Relaxed structures: Fm-3m CaO(100) on Fm-3m BaTe(100)

9 cells of CaO(100) on 4 of BaTe(100), with [01-1] along [011]; the film is strained by −2.4% and −2.4% in the plane and +1.4% along its normal. The learned potential PET-MAD placed the film on the substrate, for up to three pairs of terminations. DFT then relaxed up to 6 Å on each side of the interface, with the rest of the substrate held and the rest of the film rigid, and the same atoms of each slab alone.

The interface (24 Ba, 72 Ca, 72 O and 24 Te atoms), relaxed in r2SCAN+rVV10:
192
Lattice="9.9285 0 0 0 9.9285 0 0 0 51.2" pbc="T T F"
Te 0.005 0.005 6.755
Te 4.969 0.005 6.755
Ba 2.488 2.485 6.835
Ba 7.453 2.485 6.835
Te 0.005 4.969 6.755
Te 4.969 4.969 6.755
Ba 2.488 7.449 6.835
Ba 7.453 7.449 6.835
Ba 0.006 0.006 10.236
Ba 4.971 0.006 10.236
Ba 0.006 4.97 10.236
Ba 4.971 4.97 10.236
Te 2.486 2.489 10.257
Te 7.45 2.489 10.257
Te 2.486 7.453 10.257
Te 7.45 7.453 10.257
Te 0 0 13.758
Te 4.964 0 13.758
Ba 2.482 2.482 13.758
Ba 7.446 2.482 13.758
Te 0 4.964 13.758
Te 4.964 4.964 13.758
Ba 2.482 7.446 13.758
Ba 7.446 7.446 13.758
Ba 0 0 17.268
Ba 4.964 0 17.268
Te 2.482 2.482 17.268
Te 7.446 2.482 17.268
Ba 0 4.964 17.268
Ba 4.964 4.964 17.268
Te 2.482 7.446 17.268
Te 7.446 7.446 17.268
Ba 7.43 2.461 20.69
Ba 2.481 2.456 20.779
Te 4.951 4.946 20.793
Te 9.924 4.955 20.769
Ba 2.49 7.442 20.835
Ba 7.422 7.436 20.781
Te 4.957 9.917 20.796
Te 9.918 9.907 20.786
Te 7.454 2.472 24.058
Ba 9.875 4.901 24.202
Ba 9.848 0.015 24.268
Te 2.439 2.45 24.275
Ba 4.995 4.863 24.303
Te 7.423 7.399 24.281
Ba 5.022 0.051 24.383
Te 2.466 7.42 24.411
O 5.548 0.613 27.14
Ca 7.276 2.338 27.25
O 8.968 0.628 27.324
O 5.559 4.04 27.28
Ca 0.69 2.338 27.449
Ca 3.888 2.338 27.403
O 8.96 4.026 27.407
Ca 7.275 5.688 27.445
Ca 7.275 8.885 27.412
O 2.29 0.644 27.625
O 2.29 4.016 27.649
Ca 3.895 5.684 27.613
O 5.578 7.287 27.625
Ca 0.685 8.893 27.622
Ca 3.89 8.886 27.578
Ca 0.68 5.677 27.653
O 8.949 7.287 27.656
O 2.288 7.285 27.81
O 7.247 2.318 29.79
Ca 2.296 0.685 29.932
Ca 5.609 0.677 29.884
Ca 8.906 0.679 29.865
O 0.619 2.323 29.892
O 3.981 2.322 29.872
Ca 2.297 3.963 29.946
Ca 5.611 3.974 29.866
Ca 8.902 3.97 29.875
O 7.254 5.613 29.891
Ca 5.618 7.292 29.93
Ca 8.896 7.292 29.95
O 3.97 8.966 29.943
O 7.253 8.976 29.875
O 0.625 5.621 29.974
O 3.967 5.619 29.956
Ca 2.298 7.293 30.025
O 0.624 8.962 29.961
O 2.294 0.671 32.34
O 5.604 0.671 32.34
O 8.913 0.671 32.34
Ca 0.639 2.326 32.34
Ca 3.949 2.326 32.34
Ca 7.258 2.326 32.34
O 2.294 3.981 32.34
O 5.604 3.981 32.34
O 8.913 3.981 32.34
Ca 0.639 5.635 32.34
Ca 3.949 5.635 32.34
Ca 7.258 5.635 32.34
O 2.294 7.29 32.34
O 5.604 7.29 32.34
O 8.913 7.29 32.34
Ca 0.639 8.945 32.34
Ca 3.949 8.945 32.34
Ca 7.258 8.945 32.34
Ca 2.294 0.671 34.77
Ca 5.604 0.671 34.77
Ca 8.913 0.671 34.77
O 0.639 2.326 34.77
O 3.949 2.326 34.77
O 7.258 2.326 34.77
Ca 2.294 3.981 34.77
Ca 5.604 3.981 34.77
Ca 8.913 3.981 34.77
O 0.639 5.635 34.77
O 3.949 5.635 34.77
O 7.258 5.635 34.77
Ca 2.294 7.29 34.77
Ca 5.604 7.29 34.77
Ca 8.913 7.29 34.77
O 0.639 8.945 34.77
O 3.949 8.945 34.77
O 7.258 8.945 34.77
O 2.294 0.671 37.201
O 5.604 0.671 37.201
O 8.913 0.671 37.201
Ca 0.639 2.326 37.201
Ca 3.949 2.326 37.201
Ca 7.258 2.326 37.201
O 2.294 3.981 37.201
O 5.604 3.981 37.201
O 8.913 3.981 37.201
Ca 0.639 5.635 37.201
Ca 3.949 5.635 37.201
Ca 7.258 5.635 37.201
O 2.294 7.29 37.201
O 5.604 7.29 37.201
O 8.913 7.29 37.201
Ca 0.639 8.945 37.201
Ca 3.949 8.945 37.201
Ca 7.258 8.945 37.201
Ca 2.294 0.671 39.632
Ca 5.604 0.671 39.632
Ca 8.913 0.671 39.632
O 0.639 2.326 39.632
O 3.949 2.326 39.632
O 7.258 2.326 39.632
Ca 2.294 3.981 39.632
Ca 5.604 3.981 39.632
Ca 8.913 3.981 39.632
O 0.639 5.635 39.632
O 3.949 5.635 39.632
O 7.258 5.635 39.632
Ca 2.294 7.29 39.632
Ca 5.604 7.29 39.632
Ca 8.913 7.29 39.632
O 0.639 8.945 39.632
O 3.949 8.945 39.632
O 7.258 8.945 39.632
O 2.294 0.671 42.034
O 5.603 0.671 42.034
O 8.913 0.671 42.034
Ca 0.64 2.325 42.049
Ca 3.949 2.325 42.049
Ca 7.259 2.325 42.049
O 2.294 3.981 42.034
O 5.603 3.981 42.034
O 8.913 3.981 42.034
Ca 0.64 5.634 42.049
Ca 3.949 5.634 42.049
Ca 7.259 5.634 42.049
O 2.294 7.29 42.034
O 5.603 7.29 42.034
O 8.913 7.29 42.034
Ca 0.64 8.944 42.049
Ca 3.949 8.944 42.049
Ca 7.259 8.944 42.049
O 0.639 2.323 44.411
O 3.949 2.323 44.411
O 7.258 2.323 44.411
O 0.639 5.633 44.411
O 3.949 5.633 44.411
O 7.258 5.633 44.411
O 0.639 8.942 44.411
O 3.949 8.942 44.411
O 7.258 8.942 44.411
Ca 2.295 0.668 44.451
Ca 5.605 0.668 44.451
Ca 8.914 0.668 44.451
Ca 2.295 3.977 44.451
Ca 5.605 3.977 44.451
Ca 8.914 3.977 44.451
Ca 2.295 7.287 44.451
Ca 5.605 7.287 44.451
Ca 8.914 7.287 44.451

The strained slab of Fm-3m CaO(100) alone (72 Ca and 72 O atoms), relaxed in r2SCAN+rVV10:
144
Lattice="9.9285 0 0 0 9.9285 0 0 0 30.24" pbc="T T F"
O 2.293 0.668 6.692
O 5.602 0.668 6.692
O 8.912 0.668 6.692
Ca 0.638 2.323 6.666
Ca 3.948 2.323 6.666
Ca 7.257 2.323 6.667
O 2.293 3.978 6.692
O 5.602 3.978 6.692
O 8.912 3.978 6.692
Ca 0.638 5.633 6.667
Ca 3.948 5.633 6.666
Ca 7.257 5.633 6.666
O 2.293 7.287 6.692
O 5.602 7.287 6.692
O 8.912 7.287 6.692
Ca 0.638 8.942 6.666
Ca 3.947 8.942 6.667
Ca 7.257 8.942 6.666
Ca 2.293 0.669 9.061
Ca 5.602 0.669 9.061
Ca 8.912 0.669 9.061
O 0.638 2.324 9.05
O 3.947 2.324 9.05
O 7.257 2.324 9.05
Ca 2.293 3.978 9.061
Ca 5.602 3.978 9.061
Ca 8.912 3.978 9.061
O 0.638 5.633 9.05
O 3.947 5.633 9.051
O 7.257 5.633 9.05
Ca 2.293 7.288 9.062
Ca 5.602 7.288 9.061
Ca 8.912 7.288 9.061
O 0.638 8.943 9.051
O 3.947 8.943 9.051
O 7.257 8.943 9.05
O 2.293 0.67 11.476
O 5.602 0.67 11.476
O 8.912 0.67 11.476
Ca 0.638 2.324 11.476
Ca 3.947 2.324 11.476
Ca 7.257 2.324 11.476
O 2.293 3.979 11.476
O 5.602 3.979 11.476
O 8.912 3.979 11.476
Ca 0.638 5.634 11.476
Ca 3.947 5.634 11.476
Ca 7.257 5.634 11.476
O 2.293 7.289 11.476
O 5.602 7.289 11.476
O 8.912 7.289 11.476
Ca 0.638 8.943 11.476
Ca 3.947 8.943 11.476
Ca 7.257 8.943 11.476
Ca 2.293 0.67 13.906
Ca 5.602 0.67 13.906
Ca 8.912 0.67 13.906
O 0.638 2.324 13.906
O 3.947 2.324 13.906
O 7.257 2.324 13.906
Ca 2.293 3.979 13.906
Ca 5.602 3.979 13.906
Ca 8.912 3.979 13.906
O 0.638 5.634 13.906
O 3.947 5.634 13.906
O 7.257 5.634 13.906
Ca 2.293 7.289 13.906
Ca 5.602 7.289 13.906
Ca 8.912 7.289 13.906
O 0.638 8.943 13.906
O 3.947 8.943 13.906
O 7.257 8.943 13.906
O 2.293 0.67 16.337
O 5.602 0.67 16.337
O 8.912 0.67 16.337
Ca 0.638 2.324 16.337
Ca 3.947 2.324 16.337
Ca 7.257 2.324 16.337
O 2.293 3.979 16.337
O 5.602 3.979 16.337
O 8.912 3.979 16.337
Ca 0.638 5.634 16.337
Ca 3.947 5.634 16.337
Ca 7.257 5.634 16.337
O 2.293 7.289 16.337
O 5.602 7.289 16.337
O 8.912 7.289 16.337
Ca 0.638 8.943 16.337
Ca 3.947 8.943 16.337
Ca 7.257 8.943 16.337
Ca 2.293 0.67 18.768
Ca 5.602 0.67 18.768
Ca 8.912 0.67 18.768
O 0.638 2.324 18.768
O 3.947 2.324 18.768
O 7.257 2.324 18.768
Ca 2.293 3.979 18.768
Ca 5.602 3.979 18.768
Ca 8.912 3.979 18.768
O 0.638 5.634 18.768
O 3.947 5.634 18.768
O 7.257 5.634 18.768
Ca 2.293 7.289 18.768
Ca 5.602 7.289 18.768
Ca 8.912 7.289 18.768
O 0.638 8.943 18.768
O 3.947 8.943 18.768
O 7.257 8.943 18.768
O 2.293 0.67 21.17
O 5.602 0.67 21.17
O 8.912 0.67 21.17
Ca 0.638 2.323 21.185
Ca 3.948 2.323 21.185
Ca 7.257 2.323 21.185
O 2.293 3.979 21.17
O 5.602 3.979 21.17
O 8.912 3.979 21.17
Ca 0.638 5.633 21.185
Ca 3.948 5.633 21.185
Ca 7.257 5.633 21.185
O 2.293 7.289 21.17
O 5.602 7.289 21.17
O 8.912 7.289 21.17
Ca 0.638 8.942 21.185
Ca 3.948 8.942 21.185
Ca 7.257 8.942 21.185
O 0.638 2.322 23.547
O 3.947 2.322 23.547
O 7.257 2.322 23.547
O 0.638 5.631 23.547
O 3.947 5.631 23.547
O 7.257 5.631 23.547
O 0.638 8.941 23.547
O 3.947 8.941 23.547
O 7.257 8.941 23.547
Ca 2.294 0.667 23.587
Ca 5.604 0.667 23.587
Ca 8.913 0.667 23.587
Ca 2.294 3.976 23.587
Ca 5.604 3.976 23.587
Ca 8.913 3.976 23.587
Ca 2.294 7.286 23.587
Ca 5.604 7.286 23.587
Ca 8.913 7.286 23.587
